Relaxed structures: Fm-3m VN(100) on Cmcm Fe3Al2Si4(001)

11 cells of VN(100) on 4 of Fe3Al2Si4(001), with [01-3] along [1-10]; the film is strained by −1.4% and −3.9% in the plane and +1.7% along its normal. The learned potential PET-MAD placed the film on the substrate, for up to three pairs of terminations. DFT then relaxed up to 6 Å on each side of the interface, with the rest of the substrate held and the rest of the film rigid, and the same atoms of each slab alone.

The interface (24 Al, 36 Fe, 66 N, 48 Si and 66 V atoms), relaxed in r2SCAN+rVV10:
240
Lattice="-1.8103 6.0519 0 -12.6723 -6.0519 0 0 0 40.32" pbc="T T F"
Si -12.673 -3.809 7.041
Si -9.053 -3.809 7.041
Si -10.865 -1.843 7.03
Si -7.244 -1.843 7.03
Si -7.242 2.243 7.041
Si -3.622 2.243 7.041
Si -5.434 4.209 7.03
Si -1.813 4.209 7.03
Al -12.676 0.643 7.881
Al -9.055 0.643 7.881
Al -5.434 0.643 7.881
Al -1.813 0.643 7.881
Fe -12.673 -1.838 8.246
Fe -9.052 -1.838 8.246
Fe -5.431 -1.838 8.246
Fe -3.621 4.214 8.246
Fe -12.673 -4.294 9.431
Fe -9.053 -4.294 9.431
Si -10.862 -2.978 9.447
Si -7.241 -2.978 9.447
Si -10.864 -0.57 9.405
Si -7.244 -0.57 9.405
Si -3.623 -0.57 9.405
Fe -7.242 1.758 9.431
Fe -3.622 1.758 9.431
Si -5.431 3.074 9.447
Si -1.81 3.074 9.447
Si -1.813 5.482 9.405
Fe -12.674 -1.82 10.667
Fe -9.054 -1.82 10.667
Fe -5.433 -1.82 10.667
Fe -3.623 4.232 10.667
Al -12.673 0.678 10.801
Al -9.053 0.678 10.801
Al -5.432 0.678 10.801
Al -1.811 0.678 10.801
Si -12.671 -3.885 11.78
Si -9.051 -3.885 11.78
Si -7.241 2.167 11.78
Si -3.62 2.167 11.78
Si -10.862 -2.187 12.035
Si -7.241 -2.187 12.035
Si -5.431 3.865 12.035
Si -1.81 3.865 12.035
Al -12.672 -0.696 12.993
Al -9.052 -0.696 12.993
Al -5.431 -0.696 12.993
Al -1.81 -0.696 12.993
Fe -10.862 -4.239 13.154
Fe -9.052 1.812 13.154
Fe -5.431 1.812 13.154
Fe -1.81 1.812 13.154
Si -12.672 -5.497 14.39
Si -12.672 -3.131 14.39
Si -9.052 -3.131 14.39
Fe -10.862 -1.78 14.39
Fe -7.241 -1.78 14.39
Si -10.862 0.555 14.39
Si -7.241 0.555 14.39
Si -3.621 0.555 14.39
Si -7.241 2.921 14.39
Si -3.621 2.921 14.39
Fe -5.431 4.272 14.39
Fe -1.81 4.272 14.39
Fe -10.873 -4.22 15.603
Fe -9.045 1.821 15.605
Fe -5.432 1.808 15.611
Fe -1.804 1.83 15.62
Al -12.677 -0.685 15.816
Al -9.049 -0.698 15.806
Al -5.43 -0.703 15.808
Al -1.812 -0.693 15.812
Si -10.865 -2.19 16.772
Si -7.237 -2.206 16.769
Si -5.434 3.842 16.776
Si -1.804 3.859 16.783
Si -9.059 -3.87 17.008
Si -12.666 -3.852 17.064
Si -7.232 2.175 17.051
Si -3.627 2.18 17.067
Al -12.67 0.687 17.988
Al -9.045 0.686 17.968
Al -5.437 0.663 17.986
Al -1.796 0.684 17.973
Fe -3.622 4.239 18.031
Fe -9.051 -1.808 18.127
Fe -12.663 -1.788 18.169
Fe -5.438 -1.844 18.168
Fe -9.035 -4.242 19.242
Fe -12.631 -4.232 19.314
Fe -7.192 1.737 19.333
Si -7.283 -0.6 19.431
Fe -3.718 1.774 19.393
Si -7.264 -2.987 19.462
Si -10.851 -2.845 19.497
Si -3.746 -0.566 19.492
Si -10.803 -0.467 19.508
Si -14.299 -0.466 19.649
Si -1.735 3.172 19.65
Si -5.53 3.156 19.806
Fe -3.616 4.306 20.354
Al -1.849 0.741 20.605
Fe -5.688 -1.877 20.674
Fe -9.07 -1.762 20.651
Fe -12.514 -1.617 20.722
Al -8.939 0.792 20.74
Al -10.623 -5.011 20.811
Al -5.57 0.618 20.829
V -3.685 4.192 22.267
N -6.274 -2.411 22.409
N -9.207 -1.922 22.528
N -12.08 -1.457 22.531
N -8.705 0.838 22.621
N -11.547 1.359 22.631
V -7.45 -0.926 22.748
N -5.847 0.411 22.723
V -7.977 -3.463 22.833
N -12.458 -4.221 22.886
V -10.914 -2.983 22.905
V -10.474 -0.38 22.888
N -3.023 -0.283 22.926
V -7.066 2.092 22.884
N -2.583 2.545 22.881
N -5.286 3.092 22.874
V -4.6 -1.322 22.982
N -2.159 5.182 23.032
V -13.647 -2.569 23.08
V -13.143 0.093 23.066
V -4.089 1.466 23.06
V -1.468 0.825 23.18
V -8.615 0.88 24.619
V -6.396 -2.49 24.678
V -9.153 -1.922 24.666
V -5.971 0.328 24.72
V -11.511 1.374 24.682
N -8.033 -3.588 24.844
V -11.907 -1.368 24.802
N -7.536 -0.824 24.783
V -12.351 -4.152 24.915
N -10.777 -3.008 24.913
N -10.275 -0.236 24.866
N -7.037 1.97 24.937
V -2.625 2.505 24.933
V -5.401 3.035 24.851
N -13.581 -2.492 25.04
N -4.778 -1.339 24.962
V -3.041 -0.33 24.984
N -4.257 1.355 25.028
V -2.129 5.232 25.017
N -13.087 0.239 25.056
N -1.43 0.862 25.117
N -3.751 4.114 25.073
N -6.415 -2.466 26.866
N -9.141 -1.902 26.902
N -11.907 -1.4 26.955
N -5.941 0.307 26.982
N -8.659 0.823 26.965
N -11.443 1.396 26.979
N -5.418 3.039 27.049
N -12.388 -4.14 27.062
N -3.083 -0.294 27.084
N -2.616 2.488 27.067
N -2.085 5.259 27.113
V -8.011 -3.581 27.209
V -10.737 -2.99 27.215
V -13.578 -2.489 27.19
V -4.817 -1.36 27.203
V -7.508 -0.85 27.214
V -10.298 -0.234 27.2
V -13.004 0.226 27.198
V -1.435 0.948 27.202
V -4.292 1.308 27.192
V -7.102 2 27.205
V -3.737 4.083 27.151
V -12.447 -4.122 29.152
N -8.003 -3.571 29.152
N -10.801 -3.021 29.152
N -13.599 -2.471 29.152
V -6.357 -2.471 29.152
V -9.155 -1.921 29.152
V -11.953 -1.371 29.152
N -4.712 -1.371 29.152
N -7.509 -0.821 29.152
N -10.307 -0.27 29.152
V -3.066 -0.27 29.152
N -13.105 0.28 29.152
V -5.864 0.28 29.152
V -8.661 0.83 29.152
N -1.42 0.83 29.152
V -11.459 1.38 29.152
N -4.218 1.38 29.152
N -7.016 1.93 29.152
V -2.572 2.48 29.152
V -5.37 3.031 29.152
N -3.724 4.131 29.152
V -2.078 5.231 29.152
N -12.446 -4.126 31.206
N -6.356 -2.475 31.206
N -9.154 -1.925 31.206
N -11.952 -1.375 31.206
N -3.065 -0.275 31.206
N -5.862 0.275 31.206
N -8.66 0.826 31.206
N -11.458 1.376 31.206
N -2.571 2.476 31.206
N -5.369 3.026 31.206
N -2.077 5.227 31.206
V -8.004 -3.576 31.362
V -10.801 -3.026 31.362
V -13.599 -2.475 31.362
V -4.712 -1.375 31.362
V -7.51 -0.825 31.362
V -10.307 -0.275 31.362
V -13.105 0.275 31.362
V -1.421 0.826 31.362
V -4.218 1.376 31.362
V -7.016 1.926 31.362
V -3.724 4.127 31.362
V -12.445 -4.121 33.164
V -6.356 -2.47 33.164
V -9.154 -1.92 33.164
V -11.952 -1.37 33.164
V -3.065 -0.27 33.164
V -5.862 0.281 33.164
V -8.66 0.831 33.164
V -11.458 1.381 33.164
V -2.571 2.481 33.164
V -5.369 3.031 33.164
V -2.077 5.232 33.164
N -7.999 -3.57 33.443
N -10.797 -3.019 33.443
N -13.595 -2.469 33.443
N -4.708 -1.369 33.443
N -7.506 -0.819 33.443
N -10.304 -0.268 33.443
N -13.101 0.282 33.443
N -1.416 0.832 33.443
N -4.214 1.382 33.443
N -7.012 1.932 33.443
N -3.72 4.133 33.443

The strained slab of Fm-3m VN(100) alone (66 N and 66 V atoms), relaxed in r2SCAN+rVV10:
132
Lattice="-1.8103 6.0519 0 -12.6723 -6.0519 0 0 0 24" pbc="T T F"
N -12.399 -4.24 6.54
N -6.301 -2.605 6.607
N -9.115 -2.064 6.604
N -11.892 -1.494 6.642
N -2.998 -0.399 6.621
N -5.809 0.14 6.58
N -8.601 0.701 6.56
N -11.401 1.234 6.568
N -2.516 2.335 6.573
N -5.334 2.906 6.577
N -2.029 5.087 6.602
V -7.949 -3.709 6.882
V -10.753 -3.195 6.881
V -13.542 -2.601 6.882
V -4.658 -1.476 6.886
V -7.473 -0.956 6.89
V -10.232 -0.382 6.881
V -13.08 0.18 6.888
V -1.339 0.704 6.871
V -4.181 1.269 6.888
V -6.956 1.772 6.869
V -3.675 3.959 6.889
V -12.383 -4.27 8.674
V -6.343 -2.572 8.702
V -9.038 -2.092 8.7
V -11.96 -1.47 8.716
V -3.079 -0.366 8.704
V -5.768 0.108 8.699
V -8.644 0.726 8.68
V -11.393 1.234 8.686
V -2.537 2.368 8.687
V -5.267 2.865 8.684
V -1.968 5.056 8.706
N -10.747 -3.135 8.829
N -4.65 -1.556 8.849
N -10.251 -0.441 8.835
N -1.37 0.678 8.814
N -6.959 1.796 8.81
N -3.675 4.041 8.849
N -7.948 -3.719 8.863
N -13.537 -2.65 8.852
N -7.464 -0.905 8.856
N -13.054 0.176 8.866
N -4.165 1.256 8.873
N -12.4 -4.252 10.856
N -6.311 -2.588 10.885
N -9.097 -2.079 10.876
N -11.907 -1.483 10.892
N -3.022 -0.382 10.884
N -5.8 0.125 10.882
N -8.613 0.715 10.864
N -11.398 1.233 10.879
N -2.518 2.348 10.877
N -5.317 2.884 10.865
N -2.012 5.074 10.882
V -7.948 -3.713 11.104
V -10.761 -3.157 11.093
V -13.522 -2.641 11.099
V -4.624 -1.551 11.095
V -7.496 -0.91 11.095
V -10.216 -0.438 11.093
V -13.085 0.199 11.1
V -1.353 0.676 11.094
V -4.182 1.282 11.104
V -6.964 1.79 11.093
V -3.696 4.016 11.094
V -12.396 -4.254 13.04
N -7.952 -3.704 13.04
N -10.75 -3.153 13.04
N -13.548 -2.603 13.04
V -6.307 -2.603 13.04
V -9.105 -2.053 13.04
V -11.902 -1.503 13.04
N -4.661 -1.503 13.04
N -7.459 -0.953 13.04
N -10.257 -0.402 13.04
V -3.015 -0.402 13.04
N -13.054 0.148 13.04
V -5.813 0.148 13.04
V -8.611 0.698 13.04
N -1.369 0.698 13.04
V -11.409 1.248 13.04
N -4.167 1.248 13.04
N -6.965 1.798 13.04
V -2.522 2.348 13.04
V -5.319 2.899 13.04
N -3.674 3.999 13.04
V -2.028 5.099 13.04
N -12.395 -4.258 15.094
N -6.306 -2.607 15.094
N -9.103 -2.057 15.094
N -11.901 -1.507 15.094
N -3.014 -0.407 15.094
N -5.812 0.143 15.094
N -8.61 0.694 15.094
N -11.407 1.244 15.094
N -2.52 2.344 15.094
N -5.318 2.894 15.094
N -2.027 5.095 15.094
V -7.953 -3.708 15.25
V -10.751 -3.158 15.25
V -13.548 -2.607 15.25
V -4.661 -1.507 15.25
V -7.459 -0.957 15.25
V -10.257 -0.407 15.25
V -13.055 0.143 15.25
V -1.37 0.694 15.25
V -4.168 1.244 15.25
V -6.965 1.794 15.25
V -3.674 3.995 15.25
V -12.395 -4.253 17.052
V -6.305 -2.602 17.052
V -9.103 -2.052 17.052
V -11.901 -1.502 17.052
V -3.014 -0.402 17.052
V -5.812 0.149 17.052
V -8.609 0.699 17.052
V -11.407 1.249 17.052
V -2.52 2.349 17.052
V -5.318 2.899 17.052
V -2.026 5.1 17.052
N -7.949 -3.701 17.331
N -10.746 -3.151 17.331
N -13.544 -2.601 17.331
N -4.657 -1.501 17.331
N -7.455 -0.951 17.331
N -10.253 -0.4 17.331
N -13.05 0.15 17.331
N -1.366 0.7 17.331
N -4.163 1.25 17.331
N -6.961 1.8 17.331
N -3.67 4.001 17.331

The interface (24 Al, 36 Fe, 66 N, 48 Si and 66 V atoms), relaxed in r2SCAN+rVV10:
240
Lattice="-1.8103 6.0519 0 -12.6723 -6.0519 0 0 0 40.32" pbc="T T F"
Al -12.673 0.695 6.849
Al -9.052 0.695 6.849
Al -5.432 0.695 6.849
Al -1.811 0.695 6.849
Fe -12.671 -1.733 7.084
Fe -9.05 -1.733 7.084
Fe -5.43 -1.733 7.084
Fe -3.619 4.319 7.084
Si -10.86 -2.978 7.868
Si -7.239 -2.978 7.868
Si -5.429 3.074 7.868
Si -1.809 3.074 7.868
Si -10.86 -0.576 8.119
Si -7.239 -0.576 8.119
Si -3.619 -0.576 8.119
Si -1.809 5.476 8.119
Fe -12.672 -4.288 8.238
Fe -9.052 -4.288 8.238
Fe -7.241 1.764 8.238
Fe -3.621 1.764 8.238
Fe -12.676 -1.819 9.436
Fe -9.056 -1.819 9.436
Fe -5.435 -1.819 9.436
Fe -3.625 4.233 9.436
Al -12.673 0.679 9.585
Al -9.052 0.679 9.585
Al -5.431 0.679 9.585
Al -1.811 0.679 9.585
Si -12.671 -3.866 10.515
Si -9.051 -3.866 10.515
Si -7.24 2.186 10.515
Si -3.62 2.186 10.515
Si -10.863 -2.174 10.78
Si -7.242 -2.174 10.78
Si -5.432 3.878 10.78
Si -1.811 3.878 10.78
Al -12.672 -0.696 11.746
Al -9.052 -0.696 11.746
Al -5.431 -0.696 11.746
Al -1.81 -0.696 11.746
Fe -10.862 -4.239 11.906
Fe -9.052 1.812 11.906
Fe -5.431 1.812 11.906
Fe -1.81 1.812 11.906
Si -12.672 -5.497 13.143
Si -12.672 -3.131 13.143
Si -9.052 -3.131 13.143
Fe -10.862 -1.78 13.143
Fe -7.241 -1.78 13.143
Si -10.862 0.555 13.143
Si -7.241 0.555 13.143
Si -3.621 0.555 13.143
Si -7.241 2.921 13.143
Si -3.621 2.921 13.143
Fe -5.431 4.272 13.143
Fe -1.81 4.272 13.143
Fe -10.862 -4.239 14.38
Fe -9.052 1.812 14.38
Fe -5.431 1.812 14.38
Fe -1.81 1.812 14.38
Al -12.672 -0.696 14.541
Al -9.052 -0.696 14.541
Al -5.431 -0.696 14.541
Al -1.81 -0.696 14.541
Si -10.863 -2.196 15.497
Si -7.245 -2.203 15.493
Si -5.43 3.863 15.487
Si -1.807 3.86 15.487
Si -12.674 -3.877 15.775
Si -9.061 -3.882 15.782
Si -7.238 2.171 15.76
Si -3.614 2.195 15.78
Al -9.059 0.698 16.747
Al -5.406 0.692 16.723
Fe -12.676 -1.824 16.849
Al -12.69 0.674 16.763
Al -1.814 0.695 16.77
Fe -9.049 -1.832 16.913
Fe -5.436 -1.815 16.854
Fe -3.61 4.242 16.882
Si -7.214 -0.587 18.02
Fe -12.683 -4.284 18.138
Fe -9.064 -4.293 18.135
Si -10.864 -2.959 18.144
Si -10.857 -0.576 18.134
Fe -7.212 1.76 18.063
Si -5.426 3.151 18.065
Si -7.224 -2.992 18.177
Si -3.616 -0.523 18.184
Fe -3.649 1.797 18.177
Si -1.828 3.1 18.164
Si -1.844 5.502 18.195
Fe -12.654 -1.803 19.228
Fe -5.37 -1.811 19.285
Fe -3.679 4.319 19.321
Fe -9.027 -1.887 19.402
Al -8.994 0.558 19.626
Al -5.468 0.679 19.63
Al -12.689 0.63 19.723
Al -1.859 0.657 19.794
Si -7.353 2.27 20.448
Si -8.899 -3.88 20.511
Si -12.718 -3.708 20.479
Si -3.601 2.437 20.529
Si -10.914 -1.714 20.621
Si -7.141 -1.564 20.566
Si -5.47 4.216 20.743
Si -1.773 4.288 20.662
N -6.867 -1.165 22.263
V -1.838 2.17 22.303
N -3.943 -1.687 22.508
N -12.416 -0.045 22.825
N -9.573 -0.521 22.897
N -10.107 -3.25 23.031
N -0.793 0.55 22.969
V -10.84 1.161 23.034
N -6.291 1.601 23.023
V -11.791 -4.506 23.06
N -12.935 -2.803 23.1
V -5.712 -2.718 23.09
V -11.182 -1.582 23.078
V -14.073 -1.156 23.084
V -5.254 -0.146 23.111
V -7.874 0.402 23.135
N -3.481 1.031 23.08
N -9.087 2.148 23.099
V -4.554 2.58 23.145
N -2.99 3.764 23.112
V -8.38 -2.172 23.193
V -2.374 -0.515 23.205
V -9.635 -0.611 24.937
V -12.394 0.007 24.884
V -10.089 -3.413 24.988
V -12.974 -2.69 25.027
V -4.071 -1.67 24.952
V -6.809 -1.154 25.02
V -0.658 0.495 24.974
V -6.24 1.601 24.978
V -9.153 2.277 25.033
N -2.366 -0.577 25.141
N -5.151 -0.034 25.094
N -7.961 0.534 25.112
V -3.487 1.16 25.111
N -7.45 3.237 25.114
V -3.007 3.745 25.085
N -11.755 -4.403 25.157
N -8.503 -2.198 25.193
N -11.275 -1.681 25.183
N -14.056 -1.093 25.19
N -10.732 1.048 25.152
N -1.83 2.147 25.176
N -4.688 2.763 25.194
N -4.053 -1.653 27.094
N -6.791 -1.15 27.148
N -10.081 -3.332 27.216
N -12.913 -2.745 27.239
N -9.621 -0.559 27.177
N -12.396 -0.001 27.188
N -0.738 0.506 27.202
N -3.546 1.097 27.223
N -6.309 1.598 27.202
N -9.119 2.19 27.221
N -3.006 3.808 27.237
V -1.844 2.12 27.278
V -11.773 -4.396 27.371
V -8.47 -2.139 27.38
V -11.24 -1.683 27.353
V -14.033 -1.051 27.377
V -2.404 -0.619 27.365
V -5.186 -0.042 27.382
V -7.967 0.481 27.373
V -10.743 1.052 27.37
V -4.731 2.814 27.389
V -7.43 3.212 27.379
N -11.743 -4.419 29.327
V -10.097 -3.319 29.327
V -12.895 -2.769 29.327
N -8.451 -2.219 29.327
N -11.249 -1.668 29.327
V -4.008 -1.668 29.327
N -14.047 -1.118 29.327
V -6.805 -1.118 29.327
V -9.603 -0.568 29.327
N -2.362 -0.568 29.327
V -12.401 -0.018 29.327
N -5.16 -0.018 29.327
N -7.957 0.532 29.327
V -0.716 0.532 29.327
N -10.755 1.083 29.327
V -3.514 1.083 29.327
V -6.312 1.633 29.327
V -9.109 2.183 29.327
N -1.868 2.183 29.327
N -4.666 2.733 29.327
N -7.464 3.283 29.327
V -3.02 3.833 29.327
N -10.096 -3.323 31.38
N -12.894 -2.773 31.38
N -4.006 -1.673 31.38
N -6.804 -1.123 31.38
N -9.602 -0.572 31.38
N -12.4 -0.022 31.38
N -0.715 0.528 31.38
N -3.513 1.078 31.38
N -6.311 1.628 31.38
N -9.108 2.179 31.38
N -3.019 3.829 31.38
V -11.743 -4.423 31.536
V -8.451 -2.223 31.536
V -11.249 -1.673 31.536
V -14.047 -1.122 31.536
V -2.362 -0.572 31.536
V -5.16 -0.022 31.536
V -7.958 0.528 31.536
V -10.756 1.078 31.536
V -1.868 2.179 31.536
V -4.666 2.729 31.536
V -7.464 3.279 31.536
V -10.096 -3.318 33.339
V -12.893 -2.768 33.339
V -4.006 -1.667 33.339
V -6.804 -1.117 33.339
V -9.602 -0.567 33.339
V -12.4 -0.017 33.339
V -0.715 0.533 33.339
V -3.513 1.083 33.339
V -6.31 1.634 33.339
V -9.108 2.184 33.339
V -3.019 3.834 33.339
N -11.739 -4.417 33.617
N -8.447 -2.216 33.617
N -11.245 -1.666 33.617
N -14.043 -1.116 33.617
N -2.358 -0.566 33.617
N -5.156 -0.016 33.617
N -7.954 0.534 33.617
N -10.751 1.085 33.617
N -1.864 2.185 33.617
N -4.662 2.735 33.617
N -7.46 3.285 33.617

The interface (24 Al, 36 Fe, 66 N, 48 Si and 66 V atoms), relaxed in r2SCAN+rVV10:
240
Lattice="-1.8103 6.0519 0 -12.6723 -6.0519 0 0 0 40.32" pbc="T T F"
Si -12.655 -3.673 6.676
Si -9.034 -3.673 6.676
Si -7.224 2.379 6.676
Si -3.603 2.379 6.676
Al -12.668 0.679 7.357
Al -9.048 0.679 7.357
Al -5.427 0.679 7.357
Al -1.806 0.679 7.357
Fe -12.672 -1.762 7.819
Fe -9.051 -1.762 7.819
Fe -5.43 -1.762 7.819
Fe -3.62 4.289 7.819
Si -10.863 -2.934 8.783
Si -7.242 -2.934 8.783
Si -10.862 -0.548 8.813
Si -7.242 -0.548 8.813
Si -3.621 -0.548 8.813
Si -5.432 3.118 8.783
Si -1.811 3.118 8.783
Si -1.811 5.504 8.813
Fe -12.675 -4.281 8.949
Fe -9.054 -4.281 8.949
Fe -7.244 1.771 8.949
Fe -3.623 1.771 8.949
Fe -12.674 -1.823 10.19
Fe -9.054 -1.823 10.19
Fe -5.433 -1.823 10.19
Fe -3.623 4.229 10.19
Al -12.674 0.673 10.28
Al -9.053 0.673 10.28
Al -5.432 0.673 10.28
Al -1.812 0.673 10.28
Si -12.672 -3.888 11.265
Si -9.051 -3.888 11.265
Si -7.241 2.164 11.265
Si -3.62 2.164 11.265
Si -10.863 -2.186 11.533
Si -7.242 -2.186 11.533
Si -5.432 3.866 11.533
Si -1.811 3.866 11.533
Al -12.672 -0.696 12.491
Al -9.052 -0.696 12.491
Al -5.431 -0.696 12.491
Al -1.81 -0.696 12.491
Fe -10.862 -4.239 12.651
Fe -9.052 1.812 12.651
Fe -5.431 1.812 12.651
Fe -1.81 1.812 12.651
Si -12.672 -5.497 13.888
Si -12.672 -3.131 13.888
Si -9.052 -3.131 13.888
Fe -10.862 -1.78 13.888
Fe -7.241 -1.78 13.888
Si -10.862 0.555 13.888
Si -7.241 0.555 13.888
Si -3.621 0.555 13.888
Si -7.241 2.921 13.888
Si -3.621 2.921 13.888
Fe -5.431 4.272 13.888
Fe -1.81 4.272 13.888
Fe -10.862 -4.239 15.125
Fe -9.052 1.812 15.125
Fe -5.431 1.812 15.125
Fe -1.81 1.812 15.125
Al -12.672 -0.696 15.286
Al -9.052 -0.696 15.286
Al -5.431 -0.696 15.286
Al -1.81 -0.696 15.286
Si -10.86 -2.195 16.23
Si -7.238 -2.197 16.242
Si -5.433 3.858 16.248
Si -1.811 3.859 16.235
Si -12.674 -3.87 16.522
Si -9.049 -3.865 16.529
Si -7.242 2.183 16.544
Si -3.623 2.182 16.535
Al -12.65 0.696 17.496
Al -9.054 0.68 17.5
Al -5.442 0.679 17.52
Al -1.824 0.684 17.539
Fe -12.665 -1.8 17.568
Fe -9.047 -1.814 17.59
Fe -5.435 -1.822 17.647
Fe -3.621 4.242 17.576
Fe -9.036 -4.257 18.877
Fe -12.626 -4.234 18.857
Fe -7.272 1.793 18.899
Fe -3.665 1.791 18.896
Si -1.761 5.562 18.946
Si -10.834 -2.882 18.962
Si -7.252 -2.897 18.958
Si -10.854 -0.531 18.96
Si -7.257 -0.546 18.977
Si -1.794 3.146 18.954
Si -5.47 3.177 19.001
Si -3.69 -0.521 19.075
Fe -12.69 -1.68 19.913
Fe -3.572 4.438 19.866
Fe -9.043 -1.779 19.99
Fe -5.498 -1.817 20.099
Al -9.117 0.62 20.366
Al -5.509 0.684 20.415
Al -12.614 0.675 20.457
Al -1.721 0.716 20.457
Si -12.609 -3.513 21.031
Si -3.525 2.566 20.968
Si -9.058 -3.603 21.21
Si -7.353 2.276 21.231
N -8.028 -0.661 22.947
N -11.984 -5.709 23.038
N -8.603 -3.472 22.988
N -5.256 -1.265 23.042
N -10.95 -0.14 22.986
N -7.584 2.077 23.039
N -11.398 -2.899 23.146
V -9.724 -1.677 23.124
V -9.233 0.826 23.129
V -10.386 -4.642 23.204
V -6.934 -2.207 23.198
V -12.616 -1.24 23.16
V -6.328 0.338 23.244
N -2.062 0.898 23.184
N -4.812 1.516 23.221
N -1.53 3.627 23.156
N -4.305 4.266 23.175
V -13.109 -4.104 23.32
V -2.671 5.256 23.315
V -3.68 -0.171 23.408
V -3.196 2.58 23.364
V -5.898 3.257 23.355
V -8.588 -3.486 24.98
V -8.157 -0.719 25.015
V -10.913 -0.144 25.011
V -11.396 -2.92 25.078
V -5.371 -1.285 25.143
V -13.647 0.384 25.093
V -7.678 2.043 25.061
N -7.004 -2.36 25.232
N -9.764 -1.824 25.215
N -9.279 0.927 25.235
V -2 0.998 25.23
V -4.798 1.46 25.232
V -1.502 3.712 25.158
V -4.313 4.165 25.223
N -10.223 -4.551 25.284
N -12.528 -1.268 25.269
N -6.497 0.398 25.269
N -6.006 3.111 25.336
N -2.673 5.354 25.318
N -13.007 -4.011 25.386
N -3.652 -0.196 25.353
N -3.151 2.591 25.433
N -8.6 -3.472 27.324
N -5.35 -1.264 27.326
N -8.12 -0.72 27.295
N -10.899 -0.166 27.327
N -13.681 0.379 27.34
N -7.647 2.04 27.317
N -11.373 -2.907 27.373
N -2.022 0.924 27.39
N -4.838 1.472 27.39
N -1.505 3.689 27.384
N -4.321 4.222 27.383
V -10.236 -4.561 27.539
V -13.009 -4.019 27.534
V -9.73 -1.808 27.544
V -12.516 -1.259 27.546
V -3.692 -0.218 27.545
V -6.518 0.383 27.543
V -9.268 0.91 27.547
V -3.158 2.569 27.543
V -6.003 3.134 27.544
V -2.661 5.348 27.542
V -6.985 -2.361 27.556
V -11.892 -5.665 29.496
N -10.246 -4.565 29.496
N -13.044 -4.014 29.496
V -8.6 -3.464 29.496
V -11.398 -2.914 29.496
N -6.954 -2.364 29.496
N -9.752 -1.814 29.496
N -12.55 -1.264 29.496
V -5.309 -1.264 29.496
V -8.106 -0.713 29.496
V -10.904 -0.163 29.496
N -3.663 -0.163 29.496
N -6.461 0.387 29.496
N -9.258 0.937 29.496
V -2.017 0.937 29.496
V -4.815 1.487 29.496
V -7.613 2.037 29.496
N -3.169 2.588 29.496
N -5.967 3.138 29.496
V -1.523 3.688 29.496
V -4.321 4.238 29.496
N -2.675 5.338 29.496
N -11.89 -5.669 31.549
N -8.599 -3.469 31.549
N -11.397 -2.918 31.549
N -5.307 -1.268 31.549
N -8.105 -0.718 31.549
N -10.903 -0.168 31.549
N -2.016 0.933 31.549
N -4.814 1.483 31.549
N -7.612 2.033 31.549
N -1.522 3.684 31.549
N -4.32 4.234 31.549
V -10.246 -4.569 31.705
V -13.044 -4.019 31.705
V -6.955 -2.368 31.705
V -9.752 -1.818 31.705
V -12.55 -1.268 31.705
V -3.663 -0.167 31.705
V -6.461 0.383 31.705
V -9.259 0.933 31.705
V -3.169 2.583 31.705
V -5.967 3.134 31.705
V -2.676 5.334 31.705
V -11.89 -5.664 33.507
V -8.599 -3.463 33.507
V -11.396 -2.913 33.507
V -5.307 -1.263 33.507
V -8.105 -0.712 33.507
V -10.903 -0.162 33.507
V -2.016 0.938 33.507
V -4.814 1.488 33.507
V -7.611 2.038 33.507
V -1.522 3.689 33.507
V -4.32 4.239 33.507
N -10.242 -4.563 33.786
N -13.04 -4.012 33.786
N -6.95 -2.362 33.786
N -9.748 -1.812 33.786
N -12.546 -1.262 33.786
N -3.659 -0.161 33.786
N -6.457 0.389 33.786
N -9.255 0.939 33.786
N -3.165 2.59 33.786
N -5.963 3.14 33.786
N -2.672 5.34 33.786
